Relaxed structures from a DFT study of these cases:
- solid Cu(thd)2; molecular crystal, 2 formula units per primitive cell
- gaseous Cu(thd)2; 2 formula units per primitive cell

They can include metastable forms, forms that only their symmetry keeps from distorting, and reference structures, such as a clean host or a free molecule. Many lattices were held, and may come from another functional.

The crystal (CuC22H38O4, net moment 2 μB), relaxed in rev-vdW-DF2 with the lattice free:
{"group": "P2_1/c", "cell": {"a": 10.111, "b": 10.982, "c": 11.394, "beta": 112.08}, "sites": [["C", "4e", 0.0231, 0.1093, 0.3175], ["C", "4e", 0.0694, 0.1669, 0.8582], ["C", "4e", 0.1123, 0.19, 0.5402], ["C", "4e", 0.1198, 0.2052, 0.4084], ["C", "4e", 0.2742, 0.1777, 0.4225], ["C", "4e", 0.2745, 0.6392, 0.5223], ["C", "4e", 0.3585, 0.2364, 0.8909], ["C", "4e", 0.3781, 0.7174, 0.7464], ["C", "4e", 0.4136, 0.6619, 0.6374], ["C", "4e", 0.492, 0.5409, 0.681], ["C", "4e", 0.4997, 0.242, 0.4016], ["Cu", "2d", 0.5, 0, 0.5], ["H", "4e", 0.0016, 0.204, 0.5332], ["H", "4e", 0.026, 0.1176, 0.2219], ["H", "4e", 0.0421, 0.6548, 0.6504], ["H", "4e", 0.0578, 0.0171, 0.3531], ["H", "4e", 0.0726, 0.1521, 0.7639], ["H", "4e", 0.0882, 0.6222, 0.1908], ["H", "4e", 0.134, 0.0958, 0.9225], ["H", "4e", 0.1467, 0.0981, 0.5777], ["H", "4e", 0.1812, 0.2429, 0.108], ["H", "4e", 0.2048, 0.5773, 0.5493], ["H", "4e", 0.2174, 0.7253, 0.4878], ["H", "4e", 0.2964, 0.5969, 0.4437], ["H", "4e", 0.3114, 0.1485, 0.8551], ["H", "4e", 0.3132, 0.6531, 0.7766], ["H", "4e", 0.3183, 0.697, 0.2162], ["H", "4e", 0.4103, 0.0511, 0.7333], ["H", "4e", 0.4215, 0.023, 0.2047], ["H", "4e", 0.4762, 0.7371, 0.8292], ["H", "4e", 0.4798, 0.5022, 0.3939], ["O", "4e", 0.3158, 0.0703, 0.4655], ["O", "4e", 0.4315, 0.6426, 0.0575]]}

A free molecule (22 C, 1 Cu, 38 H and 4 O atoms, net moment 1 μB), relaxed in rev-vdW-DF2:
65
pbc="F F F"
H 3.071 0.5 -3.032
H -3.071 -0.5 3.032
H 1.791 -3.86 -3.772
H 0.62 -3.217 -2.581
H 0.92 -2.339 -4.105
H 3.995 -2.734 -4.116
H 4.445 -1.263 -3.227
H 3.185 -1.198 -4.494
H 3.582 -3.951 -1.973
H 2.418 -3.309 -0.775
H 3.987 -2.496 -1.025
H 4.236 2.408 -2.833
H 2.976 2.472 -4.099
H 3.613 3.974 -3.395
H 0.224 3.739 -1.833
H 0.602 3.243 -3.506
H 1.301 4.747 -2.847
H 3.092 4.656 -1.048
H 2.022 3.648 -0.028
H 3.669 3.087 -0.425
H -1.791 3.86 3.772
H -0.62 3.217 2.581
H -0.92 2.339 4.105
H -3.995 2.734 4.116
H -4.445 1.263 3.227
H -3.185 1.198 4.494
H -3.582 3.951 1.973
H -2.418 3.309 0.775
H -3.987 2.496 1.025
H -4.236 -2.408 2.833
H -2.976 -2.472 4.099
H -3.613 -3.974 3.395
H -0.224 -3.739 1.833
H -0.602 -3.243 3.506
H -1.301 -4.747 2.847
H -3.092 -4.656 1.048
H -2.022 -3.648 0.028
H -3.669 -3.087 0.425
O 1.015 -1.229 -1.073
O 0.858 1.534 -0.776
O -1.015 1.229 1.073
O -0.858 -1.534 0.776
C 2.305 0.376 -2.275
C -2.305 -0.376 2.275
C 1.908 -0.931 -1.947
C 1.768 1.531 -1.683
C -1.908 0.931 1.947
C -1.768 -1.531 1.683
C 1.392 -2.942 -3.313
C 3.599 -1.806 -3.674
C 3.167 -3.032 -1.529
C 3.329 2.935 -3.165
C 1.013 3.714 -2.598
C 2.788 3.623 -0.814
C -1.392 2.942 3.313
C -3.599 1.806 3.674
C -3.167 3.032 1.529
C -3.329 -2.935 3.165
C -1.013 -3.714 2.598
C -2.788 -3.623 0.814
C 2.533 -2.161 -2.632
C 2.243 2.939 -2.084
C -2.533 2.161 2.632
C -2.243 -2.939 2.084
Cu 0 0 0
